Relaxed surfaces of ZnSc2Se4 (Fd-3m)

Miller indices refer to the conventional cell with roughly a = 11.0 Å. A slab's termination, or an adsorbate's site, needn't be the most stable one. Unless it was free, the lattice is the bulk crystal's, which may come from another functional.

A (100) slab (16 Sc, 32 Se and 8 Zn atoms), relaxed in r2SCAN with the first 26 atoms held:
56
Lattice="7.7778 0 0 0 15.5556 0 0 0 25.8995" pbc="T T F"
Se 1.875 1.944 11.526
Se 5.903 1.944 11.526
Se 1.875 9.722 11.526
Se 5.903 9.722 11.526
Sc 0 0 11.575
Sc 0 3.889 11.575
Se 1.875 5.833 11.624
Se 5.903 5.833 11.624
Sc 0 7.778 11.575
Sc 0 11.667 11.575
Se 1.875 13.611 11.624
Se 5.903 13.611 11.624
Zn 3.889 1.944 12.95
Zn 3.889 9.722 12.95
Se 0 3.958 14.276
Sc 1.944 5.833 14.325
Sc 5.833 5.833 14.325
Se 0 7.709 14.276
Se 0 11.736 14.276
Sc 1.944 13.611 14.325
Sc 5.833 13.611 14.325
Se 0 15.486 14.276
Se 3.889 3.958 14.374
Se 3.889 7.709 14.374
Se 3.889 11.736 14.374
Se 3.889 15.486 14.374
Se 3.889 0.128 8.622
Se 3.889 3.885 8.56
Se 3.889 7.782 8.56
Se 3.889 11.539 8.622
Se 0 0.296 8.744
Se 0 11.371 8.744
Zn 0 13.611 8.828
Se 0 3.69 8.874
Se 0 7.977 8.874
Sc 2.087 2.073 8.975
Sc 5.691 2.073 8.975
Sc 2.087 9.593 8.975
Sc 5.691 9.593 8.975
Zn 3.889 13.611 9.934
Zn 3.889 5.833 10.085
Zn 0 2.154 15.963
Zn 0 9.513 15.963
Sc 3.889 0.345 16.917
Sc 3.889 3.983 16.938
Sc 3.889 7.684 16.938
Sc 3.889 11.322 16.917
Zn 0 13.611 16.866
Se 2.036 5.833 17.015
Se 5.742 5.833 17.015
Se 2.255 13.611 17.15
Se 5.523 13.611 17.15
Se 2.016 2.015 17.336
Se 5.762 2.015 17.336
Se 2.016 9.651 17.336
Se 5.762 9.651 17.336

A (111) slab (16 Sc, 32 Se and 8 Zn atoms), relaxed in r2SCAN:
56
Lattice="7.7778 0 0 0 13.4716 0 0 0 27.6011" pbc="T T F"
Sc 5.833 3.291 7.954
Se 1.944 8.079 8.813
Se 0.181 11.191 8.889
Se 3.708 11.191 8.889
Se 3.921 4.415 9.04
Se 7.745 4.415 9.04
Se 5.833 1.122 9.095
Se 5.833 7.817 9.11
Se 1.944 1.169 9.201
Zn 1.944 5.83 9.153
Zn 5.833 11.982 9.249
Sc 0.001 9.022 10.446
Sc 3.888 9.022 10.446
Sc 1.944 12.331 10.532
Sc 5.833 5.751 10.684
Sc 0.082 2.147 10.752
Sc 3.807 2.147 10.752
Se 1.944 10.087 12.039
Se 5.833 3.385 12.089
Se 3.912 6.803 12.146
Se 7.755 6.803 12.146
Se 5.833 10.064 12.114
Se 0.064 13.457 12.244
Se 3.825 13.457 12.244
Se 1.944 3.303 12.259
Zn 1.944 5.647 13.096
Zn 5.833 12.304 13.145
Sc 5.833 7.941 13.722
Sc 1.944 1.04 13.879
Zn 5.833 3.334 14.506
Zn 1.944 10.149 14.456
Se 5.833 5.678 15.342
Se 3.953 8.996 15.357
Se 7.714 8.996 15.357
Se 0.023 2.178 15.455
Se 3.866 2.178 15.455
Se 1.944 5.596 15.512
Se 1.944 12.389 15.487
Se 5.833 12.365 15.562
Sc 3.971 6.834 16.849
Sc 7.695 6.834 16.849
Sc 1.944 3.23 16.917
Sc 5.833 10.121 17.069
Sc 3.89 13.431 17.155
Sc 7.777 13.431 17.155
Zn 5.833 3.151 18.448
Se 5.833 7.812 18.4
Zn 1.944 10.471 18.353
Se 1.944 1.164 18.491
Se 1.944 7.859 18.506
Se 0.033 4.566 18.561
Se 3.856 4.566 18.561
Se 4.07 11.262 18.712
Se 7.597 11.262 18.712
Se 5.833 0.902 18.788
Sc 1.944 5.69 19.647

A (100) slab (8 Sc, 16 Se and 4 Zn atoms), relaxed in r2SCAN with the first 14 atoms held:
28
Lattice="7.7778 0 0 0 7.7778 0 0 0 24.5735" pbc="T T F"
Zn 1.944 3.889 10.2
Se 5.833 1.875 11.526
Se 5.833 5.903 11.526
Sc 0 0 11.575
Sc 3.889 0 11.575
Se 1.944 1.875 11.624
Se 1.944 5.903 11.624
Zn 5.833 3.889 12.95
Se 0.069 0 14.276
Se 3.82 0 14.276
Sc 1.944 1.944 14.325
Sc 1.944 5.833 14.325
Se 0.069 3.889 14.374
Se 3.82 3.889 14.374
Se 3.929 3.889 8.645
Se 7.738 3.889 8.645
Se 4.156 0 8.661
Se 7.511 0 8.661
Sc 5.833 2.146 9.009
Sc 5.833 5.632 9.009
Zn 1.944 0 9.291
Zn 5.833 0 16.087
Se 1.944 2.054 16.939
Se 1.944 5.724 16.939
Sc 3.893 3.889 16.952
Sc 7.774 3.889 16.952
Se 5.833 2.084 17.286
Se 5.833 5.694 17.286

A (311) slab (16 Sc, 32 Se and 8 Zn atoms), relaxed in r2SCAN with the first 19 atoms held:
56
Lattice="7.7778 0 0 -3.8889 12.898 0 0 0 28.1659" pbc="T T F"
Zn -1.944 7.622 12.054
Se 1.944 5.235 12.395
Se 5.833 5.193 12.484
Se 0.069 11.705 12.513
Se 3.82 11.705 12.513
Sc 5.833 0.586 13.298
Se -0.069 2.366 14.083
Se 3.958 2.366 14.083
Se 1.944 8.878 14.112
Se -1.944 8.836 14.201
Zn 1.944 6.449 14.542
Sc 5.833 4.104 14.956
Sc 0 10.553 14.956
Sc 3.889 10.553 14.956
Zn 1.944 1.759 15.371
Se 1.944 12.27 15.712
Se -0.069 5.842 15.83
Se 3.958 5.842 15.83
Se -1.944 12.228 15.8
Se 3.765 1.329 7.186
Se -1.946 7.848 7.288
Se 1.942 7.789 7.631
Zn -1.752 5.822 8.45
Sc 2.355 2.874 8.516
Sc -0.06 9.29 8.522
Sc 3.93 9.3 8.519
Se -1.964 11.108 8.933
Zn 4.988 0.489 8.983
Se 0.198 4.512 9.026
Se 1.892 11.081 9.11
Se 3.96 4.752 9.226
Sc 1.952 6.451 9.905
Se 1.985 1.786 10.814
Se 0.082 8.153 10.838
Se 3.797 8.192 10.843
Se 5.834 1.804 10.871
Zn -1.956 12.113 11.12
Sc 0.022 3.504 11.654
Sc 3.914 3.523 11.735
Sc 1.938 10.012 11.688
Sc -1.888 7.576 16.714
Se 1.933 3.041 17.415
Se 4.002 9.409 17.389
Se -0.081 9.462 17.446
Se 5.746 3.002 17.459
Zn 5.639 0.563 18.006
Zn 1.963 8.302 18.07
Sc 3.861 4.848 18.197
Sc -1.98 11.298 18.222
Sc -0.022 4.662 18.503
Se 5.782 6.376 19.038
Se 3.745 12.603 19.193
Se 3.639 -0.001 19.348
Se 1.959 6.331 19.288
Sc 1.531 1.604 19.537
Se 0.405 3.453 20.722

A (310) slab (24 Sc, 48 Se and 12 Zn atoms), relaxed in r2SCAN with the first 28 atoms held:
84
Lattice="10.9995 0 0 0 17.3917 0 0 0 24.5583" pbc="T T F"
Se 8.299 5.279 10.928
Se 8.201 13.975 10.928
Sc 0 5.218 10.959
Se 2.701 5.156 10.99
Se 2.799 13.851 10.99
Sc 5.5 13.913 10.959
Zn 6.875 3.478 11.829
Sc 8.25 7.826 11.829
Se 10.951 7.795 11.767
Zn 9.625 12.174 11.829
Se 5.549 16.491 11.767
Sc 8.25 16.522 11.829
Se 5.549 7.857 11.891
Se 10.951 16.553 11.891
Sc 0 1.739 12.698
Se 8.299 1.677 12.729
Se 2.701 1.801 12.668
Sc 5.5 10.435 12.698
Se 8.201 10.373 12.729
Se 2.799 10.497 12.668
Se 0.049 4.317 13.506
Se 5.451 13.013 13.506
Zn 4.125 0 13.568
Sc 2.75 4.348 13.568
Se 5.451 4.379 13.63
Zn 1.375 8.696 13.568
Sc 2.75 13.044 13.568
Se 0.049 13.075 13.63
Se 8.033 3.682 7.234
Se 8.466 12.377 7.234
Se 3.111 3.342 7.41
Se 2.389 12.038 7.41
Sc 5.458 3.927 7.921
Sc 0.041 12.623 7.921
Se 5.646 6.434 8.229
Se 10.853 15.13 8.229
Se 10.882 6.123 8.44
Se 5.617 14.819 8.44
Sc 8.254 6.067 8.463
Sc 8.245 14.763 8.463
Zn 9.025 2.212 8.794
Zn 7.474 10.908 8.794
Se 2.798 0.064 9.037
Se 2.702 8.76 9.037
Se 8.078 0.011 9.203
Se 8.421 8.707 9.203
Sc 0.152 8.553 9.331
Sc 5.348 17.248 9.331
Sc 2.743 2.588 9.81
Sc 2.757 11.284 9.81
Zn 4.048 7.024 10.007
Zn 1.452 15.72 10.007
Se 5.459 2.519 10.109
Se 10.984 2.635 10.148
Se 0.041 11.214 10.109
Se 5.516 11.331 10.148
Se 2.77 6.891 14.506
Sc 5.491 6.972 14.546
Se 8.195 7.04 14.501
Se 2.73 15.586 14.506
Sc 0.008 15.668 14.546
Se 8.304 15.736 14.501
Sc 8.067 0.984 15.192
Sc 8.432 9.68 15.192
Se 10.795 0.915 15.386
Zn 9.459 5.161 15.426
Se 5.704 9.61 15.386
Zn 7.04 13.857 15.426
Se 5.493 0.813 15.51
Se 0.006 9.509 15.51
Sc 5.554 3.443 16.003
Sc 10.945 12.138 16.003
Zn 0.448 3.13 16.128
Se 2.897 3.244 16.08
Zn 5.052 11.826 16.128
Se 2.603 11.939 16.08
Se 8.096 3.314 16.39
Se 8.403 12.009 16.39
Sc 2.622 5.694 16.761
Sc 2.878 14.39 16.761
Se 5.185 5.918 17.061
Se 0.315 14.614 17.061
Se 0.05 5.196 17.316
Se 5.45 13.891 17.316

A (100) slab (16 Sc, 32 Se and 8 Zn atoms), relaxed in r2SCAN with the first 16 atoms held:
56
Lattice="7.7778 0 0 0 15.5556 0 0 0 25.9974" pbc="T T F"
Zn 0 5.833 11.624
Zn 0 13.611 11.624
Se 3.889 0.069 12.95
Se 3.889 3.82 12.95
Se 3.889 7.847 12.95
Se 3.889 11.597 12.95
Se 0 0.069 13.048
Sc 1.944 1.944 12.999
Sc 5.833 1.944 12.999
Se 0 3.82 13.048
Se 0 7.847 13.048
Sc 1.944 9.722 12.999
Sc 5.833 9.722 12.999
Se 0 11.597 13.048
Zn 3.889 5.833 14.374
Zn 3.889 13.611 14.374
Se 0 4.018 7.267
Se 0 7.649 7.267
Se 3.889 4.012 7.572
Se 3.889 7.655 7.572
Sc 1.954 5.833 7.745
Sc 5.824 5.833 7.745
Zn 0 2.657 9.16
Zn 0 9.009 9.16
Se 2.01 13.611 10.094
Se 5.768 13.611 10.094
Sc 3.889 3.826 10.174
Sc 3.889 7.841 10.174
Se 2.021 1.869 10.27
Se 5.757 1.869 10.27
Se 2.041 5.833 10.334
Se 5.736 5.833 10.334
Se 2.021 9.797 10.27
Se 5.757 9.797 10.27
Sc 3.889 11.824 10.387
Sc 3.889 15.398 10.387
Sc 0 11.824 15.61
Sc 0 15.398 15.61
Se 1.868 1.869 15.727
Se 5.91 1.869 15.727
Se 1.847 5.833 15.663
Se 5.93 5.833 15.663
Se 1.868 9.797 15.727
Se 5.91 9.797 15.727
Sc 0 3.826 15.824
Sc 0 7.841 15.824
Se 1.879 13.611 15.903
Se 5.899 13.611 15.903
Zn 3.889 2.657 16.838
Zn 3.889 9.009 16.838
Sc 1.935 5.833 18.252
Sc 5.843 5.833 18.252
Se 0 4.012 18.425
Se 0 7.655 18.425
Se 3.889 4.018 18.73
Se 3.889 7.649 18.73
